Relaxed structures: GaAs/In0.125Al0.6875Ga0.1875P on GaAs(110)

Each layer is strained to the substrate's lattice, and an alloy is one quasirandom cell.

Bulk In0.125Al0.6875Ga0.1875P, strained in its (110) plane (11 Al, 3 Ga, 2 In and 16 P atoms), relaxed in r2SCAN+rVV10:
32
Lattice="7.9917 0 0 0 11.302 0 0 0 7.6823" pbc="T T T"
P 1.992 4.36 0.872
Al 4.014 5.661 0.95
Al 7.98 5.655 0.95
P 5.992 9.88 0.941
Al 4.015 11.277 0.941
Al 7.974 11.268 0.943
P 6.007 4.274 0.957
P 2.002 9.906 0.96
P 4.097 1.424 2.793
P 7.89 1.341 2.882
In 1.981 2.819 2.87
Ga 6.006 2.838 2.869
P 0.002 7.055 2.868
P 3.997 7.079 2.877
Al 1.982 8.443 2.864
Ga 6.01 8.438 2.863
P 5.996 4.256 4.804
Ga 4.01 5.667 4.813
Al 7.978 5.662 4.813
P 1.895 9.817 4.802
P 6.093 9.792 4.815
In 4.011 11.247 4.823
Al 7.973 11.263 4.817
P 1.995 4.339 4.888
P 0.001 1.431 6.72
Al 6.004 2.835 6.734
Al 1.986 2.85 6.736
P 4.006 7.098 6.727
P 7.98 7.073 6.736
Al 1.981 8.443 6.74
Al 6.009 8.429 6.738
P 3.991 1.516 6.814

A superlattice of the two layers (22 Al, 32 As, 38 Ga, 4 In and 32 P atoms), relaxed in r2SCAN:
128
Lattice="7.9917 0 0 0 11.302 0 0 0 31.348" pbc="T T T"
Ga 0.001 0.042 0.949
Ga 3.994 0.047 0.994
As 1.992 4.259 1.017
As 6 4.258 0.984
Ga 0.001 5.683 0.993
Ga 3.995 5.684 0.964
As 2 9.904 0.961
As 5.991 9.913 0.97
As 0.001 1.436 2.973
As 3.996 1.437 3.009
Ga 1.999 2.856 3.013
Ga 5.993 2.856 2.994
As 3.997 7.095 2.974
As 7.991 7.104 2.988
Ga 2 8.518 2.987
Ga 5.992 8.521 2.99
Ga 0 0.032 4.983
Ga 3.997 0.031 5.004
As 1.997 4.273 5.001
As 5.996 4.27 4.992
Ga 0 5.688 4.988
Ga 3.997 5.686 4.983
As 1.999 9.92 4.994
As 5.994 9.921 4.996
As 0.001 1.443 6.986
As 3.997 1.446 6.995
Ga 1.998 2.859 6.994
Ga 5.995 2.859 6.994
As 0 7.095 6.99
As 3.998 7.094 6.986
Ga 1.998 8.508 6.993
Ga 5.995 8.508 6.992
Ga 0.001 0.03 8.989
Ga 3.997 0.03 8.988
As 1.998 4.272 8.988
As 5.996 4.269 8.997
Ga 0 5.683 8.988
Ga 3.998 5.683 8.988
As 1.999 9.917 8.998
As 5.995 9.918 8.994
As 0.002 1.443 10.99
As 3.996 1.446 10.98
Ga 1.998 2.858 10.981
Ga 5.996 2.858 11.001
As 0 7.093 10.988
As 3.998 7.093 10.992
Ga 1.999 8.507 11.003
Ga 5.995 8.51 10.998
Ga 0.003 0.04 12.997
Ga 3.995 0.04 12.975
As 1.998 4.262 12.978
As 5.996 4.261 13.012
Ga 0.002 5.685 12.987
Ga 3.997 5.683 12.993
As 2 9.919 13.009
As 5.994 9.929 12.995
As 0.002 1.419 15.027
As 3.997 1.419 14.992
Ga 2 2.86 14.984
Ga 5.994 2.856 15.028
As 4.005 7.09 14.999
As 7.986 7.097 14.987
Ga 2 8.518 15.027
Ga 5.994 8.517 14.997
P 1.997 4.34 16.829
Al 7.979 5.618 16.941
Al 4.017 11.217 16.937
P 6.002 4.253 16.955
Al 4.014 5.62 16.968
P 2.001 9.886 16.984
P 5.995 9.852 16.953
Al 7.975 11.214 16.982
P 4.095 1.403 18.757
In 1.978 2.794 18.832
P 7.89 1.319 18.887
Ga 6.007 2.808 18.852
P 0.004 7.015 18.859
P 3.994 7.046 18.879
Al 1.981 8.401 18.857
Ga 6.011 8.392 18.85
P 5.996 4.226 20.79
Ga 4.008 5.633 20.808
Al 7.978 5.628 20.803
P 1.894 9.788 20.786
P 6.092 9.762 20.796
In 4.009 11.222 20.796
Al 7.972 11.233 20.812
P 1.994 4.305 20.867
P 7.991 1.403 22.71
Al 1.985 2.82 22.719
Al 6.003 2.805 22.717
P 7.98 7.046 22.721
P 4.004 7.071 22.716
Al 1.98 8.415 22.722
Al 6.007 8.401 22.72
P 3.991 1.486 22.794
P 1.991 4.329 24.541
P 6.005 4.247 24.616
Al 4.011 5.632 24.615
Al 7.979 5.626 24.615
P 2 9.88 24.62
P 5.991 9.853 24.603
Al 4.013 11.249 24.608
Al 7.973 11.239 24.609
P 7.889 1.311 26.546
P 4.095 1.391 26.466
In 1.98 2.79 26.546
Ga 6.004 2.807 26.522
P 0.003 7.025 26.534
P 3.994 7.051 26.539
Al 1.982 8.414 26.518
Ga 6.008 8.406 26.52
P 5.995 4.231 28.449
P 1.895 9.789 28.449
Ga 4.011 5.636 28.475
Al 7.976 5.629 28.481
P 6.093 9.753 28.474
In 4.013 11.21 28.505
Al 7.97 11.224 28.475
P 1.995 4.317 28.57
P 7.99 1.419 30.346
Al 1.982 2.804 30.396
Al 6.006 2.797 30.356
P 7.985 7.039 30.401
P 3.999 7.071 30.379
Al 1.979 8.392 30.36
Al 6.009 8.383 30.387
P 3.993 1.506 30.476
